Relaxed structures: Fm-3m LiH(100) on Fd-3m Ge(100)

2 cells of LiH(100) on 1 of Ge(100), with [010] along [011]; the film is strained by +0.2% and +0.2% in the plane and +0.0% along its normal. The learned potential PET-MAD placed the film on the substrate, for up to three pairs of terminations. DFT then relaxed up to 6 Å on each side of the interface, with the rest of the substrate held and the rest of the film rigid, and the same atoms of each slab alone.

The interface (16 Ge, 20 H and 18 Li atoms), relaxed in r2SCAN+rVV10:
54
Lattice="4.0008 0 0 0 4.0008 0 0 0 53.76" pbc="T T F"
H 1.194 2.016 6.995
H 2.812 2.007 7
Ge 0.005 2.009 7.94
Ge 0.003 0.008 9.317
Ge 2.004 0.005 10.726
Ge 2.001 2.005 12.147
Ge 0 2 13.564
Ge 0 0 14.978
Ge 2 0 16.393
Ge 2 2 17.807
Ge 0 2 19.222
Ge 0 0 20.636
Ge 2 0 22.051
Ge 2 2 23.465
Ge 0.002 1.999 24.885
Ge 3.933 3.999 26.308
Ge 1.918 3.998 27.765
Ge 2.877 1.997 28.867
H 2.125 1.995 30.578
Li 2.199 3.996 30.759
Li 0.289 1.994 30.893
H 0.214 3.995 31.041
H 0.208 1.993 32.916
Li 0.21 3.993 32.88
H 2.211 3.993 32.907
Li 2.215 1.992 32.989
Li 0.208 1.991 34.917
H 2.209 1.991 34.914
H 0.209 3.992 34.92
Li 2.208 3.991 34.913
H 0.207 1.99 36.905
Li 2.207 1.99 36.905
Li 0.207 3.99 36.905
H 2.207 3.99 36.905
Li 0.207 1.99 38.901
H 2.207 1.99 38.901
H 0.207 3.99 38.901
Li 2.207 3.99 38.901
H 0.207 1.99 40.897
Li 2.207 1.99 40.897
Li 0.207 3.99 40.897
H 2.207 3.99 40.897
Li 0.207 1.99 42.894
H 2.207 1.99 42.894
H 0.207 3.99 42.894
Li 2.207 3.99 42.894
H 0.209 1.992 44.87
Li 2.208 1.991 44.873
Li 0.208 3.991 44.873
H 2.21 3.992 44.87
Li 0.21 1.99 46.792
Li 2.21 3.99 46.792
H 2.211 1.991 46.856
H 0.211 3.991 46.856

The strained slab of Fm-3m LiH(100) alone (18 H and 18 Li atoms), relaxed in r2SCAN+rVV10:
36
Lattice="4.0008 0 0 0 4.0008 0 0 0 30.24" pbc="T T F"
Li 0.199 1.985 7.202
H 2.199 1.985 7.154
H 0.199 3.986 7.154
Li 2.2 3.986 7.202
H 0.198 1.985 9.146
Li 2.198 1.985 9.142
Li 0.198 3.986 9.142
H 2.199 3.986 9.146
Li 0.197 1.985 11.127
H 2.198 1.985 11.129
H 0.197 3.985 11.129
Li 2.197 3.985 11.127
H 0.196 1.984 13.107
Li 2.196 1.984 13.107
Li 0.196 3.985 13.107
H 2.196 3.985 13.107
Li 0.196 1.984 15.103
H 2.196 1.984 15.103
H 0.196 3.985 15.103
Li 2.196 3.985 15.103
H 0.196 1.984 17.099
Li 2.196 1.984 17.099
Li 0.196 3.985 17.099
H 2.196 3.985 17.099
Li 0.196 1.984 19.096
H 2.196 1.984 19.096
H 0.196 3.985 19.096
Li 2.196 3.985 19.096
H 0.199 1.986 21.072
Li 2.197 1.985 21.075
Li 0.197 3.986 21.075
H 2.199 3.986 21.072
Li 0.199 1.984 22.994
Li 2.2 3.985 22.994
H 2.2 1.985 23.057
H 0.2 3.985 23.057
